Relaxed point defects in CuNi2Al3 (Cmmm)

Each is one defect in a periodic cell, named by the atoms that it adds and removes. Nearby atoms may have rearranged, and its site needn't be the most stable one. Unless it was free, the lattice is the bulk crystal's, which may come from another functional.

One Cu vacancy (Al36Cu11Ni24), relaxed in r2SCAN:
71
Lattice="6.1256 -6.1185 5.8045 6.1256 6.1185 5.8045 -6.1256 6.1185 5.8045" pbc="T T T"
Cu 0 0 2.914
Ni -2.008 2.019 2.873
Ni 2.008 2.019 2.873
Al 4.022 -2.033 4.343
Al 4.022 2.033 4.343
Al -2.085 4.077 4.339
Al 2.085 4.077 4.339
Al 2.093 0 4.357
Al 0 2.042 4.356
Ni 4.063 -4.046 5.804
Cu 6.126 -2.055 5.804
Cu 0 0 5.804
Ni 4.092 0 5.804
Ni -2.041 2.058 5.804
Ni 2.041 2.058 5.804
Cu 6.126 2.055 5.804
Ni 4.063 4.046 5.804
Cu 0 4.082 5.804
Ni -2.03 6.118 5.804
Ni 2.03 6.118 5.804
Al 6.126 -4.16 7.187
Al 6.126 4.16 7.187
Al -4.074 6.118 7.206
Al 4.074 6.118 7.206
Al 4.022 -2.033 7.266
Al 2.093 0 7.252
Al 6.126 0 7.26
Al 0 2.042 7.253
Al 4.022 2.033 7.266
Al -2.085 4.077 7.27
Al 2.085 4.077 7.27
Al 0 6.118 7.273
Cu 6.126 -2.076 8.675
Cu 0 0 8.695
Ni 4.075 0 8.715
Ni 8.177 0 8.715
Ni -2.008 2.019 8.736
Ni 2.008 2.019 8.736
Cu 6.126 2.076 8.675
Cu 0 4.042 8.739
Ni 4.118 4.1 8.677
Ni 8.133 4.1 8.677
Ni -2.051 6.118 8.698
Ni 2.051 6.118 8.698
Cu 0 8.195 8.739
Al 6.126 0 10.14
Al 4.04 2.041 10.144
Al 8.211 2.041 10.144
Al 2.104 4.085 10.147
Al 2.104 8.152 10.147
Al 2.052 0 10.208
Al 10.199 0 10.208
Al 0 1.958 10.227
Al 6.126 4.076 10.161
Al 0 6.118 10.154
Al 4.033 6.118 10.161
Al 0 10.279 10.227
Cu 6.126 2.036 11.609
Ni 2.063 2.072 11.609
Ni 4.085 4.061 11.609
Ni 8.166 4.061 11.609
Ni 2.034 6.118 11.609
Ni 2.063 10.165 11.609
Al 4.04 2.041 13.074
Al 8.211 2.041 13.074
Al 2.104 4.085 13.071
Al 6.126 4.076 13.057
Al 4.033 6.118 13.057
Al 2.104 8.152 13.071
Ni 4.118 4.1 14.541
Ni 8.133 4.1 14.541
